Relaxed point defects in TiN4Si2 (P-3m1)

Each is one defect in a periodic cell, named by the atoms that it adds and removes. Nearby atoms may have rearranged, and its site needn't be the most stable one. Unless it was free, the lattice is the bulk crystal's, which may come from another functional.

One N vacancy (N47Si24Ti12), relaxed in r2SCAN:
83
Lattice="8.8044 5.0833 0 -8.8044 5.0833 0 11.7393 20.333 9.7926" pbc="T T T"
Ti -5.889 5.095 0.004
Ti -2.961 5.104 0.003
Ti 0 5.06 0.004
Ti 2.961 5.104 0.004
Ti 5.89 5.094 0.004
Ti -4.371 7.637 0.003
Ti -1.472 7.591 0.003
Ti 1.472 7.592 0.004
Ti 4.371 7.637 0.004
N -1.463 4.206 1.115
N 1.464 4.206 1.115
N 4.412 4.242 1.127
N -5.898 6.789 1.115
N -2.935 6.778 1.136
N 0 6.766 1.127
N 2.935 6.778 1.136
N 5.898 6.79 1.115
N -1.443 9.338 1.115
N 1.443 9.338 1.115
N 4.393 9.325 1.127
Si 0 11.861 2.681
Si 2.935 6.778 2.879
Si -1.46 9.325 2.853
Si 1.46 9.325 2.853
Si 4.398 9.322 2.864
Si 7.338 9.31 2.853
Si -2.927 11.865 2.853
Si 2.926 11.865 2.853
Si 5.87 11.861 2.879
Si 8.804 11.856 2.864
Si 1.467 14.393 2.853
Si 4.407 14.405 2.864
N 2.928 8.476 3.349
N 5.866 8.474 3.347
N -1.453 11.022 3.314
N 1.453 11.022 3.314
N 4.395 11.018 3.349
N 7.337 11.006 3.349
N 10.272 11.006 3.349
N 0 13.539 3.314
N 2.939 13.558 3.347
N 5.877 13.559 3.349
N 8.804 13.551 3.347
N 4.409 16.101 3.349
N 7.338 14.402 6.434
N 2.935 16.944 6.434
N 5.868 16.94 6.437
N 8.804 16.944 6.438
N 11.739 16.945 6.434
N 1.471 19.487 6.437
N 4.399 19.487 6.437
N 7.336 19.485 6.434
N 10.269 19.489 6.437
N 13.209 19.489 6.437
N 5.87 22.027 6.433
N 8.806 22.024 6.437
Si 7.34 16.097 6.926
Si 10.27 16.1 6.926
Si 2.935 18.635 6.932
Si 5.869 18.638 6.901
Si 8.803 18.636 6.926
Si 11.739 18.64 6.901
Si 14.676 18.637 6.927
Si 4.403 21.183 6.927
Si 7.335 21.179 6.927
Si 10.275 21.182 6.932
Si 13.204 21.182 6.932
Si 8.806 23.721 6.901
N 2.935 23.735 8.649
N 8.816 23.715 8.649
N 14.662 23.715 8.649
N 7.33 21.175 8.662
N 10.286 21.189 8.675
N 13.192 21.189 8.675
N 5.878 23.718 8.662
N 11.739 23.705 8.675
N 17.6 23.719 8.662
N 7.344 26.257 8.662
N 10.274 26.272 8.662
N 13.206 26.273 8.662
Ti 11.739 20.239 9.722
Ti 10.191 22.922 9.722
Ti 13.288 22.921 9.722
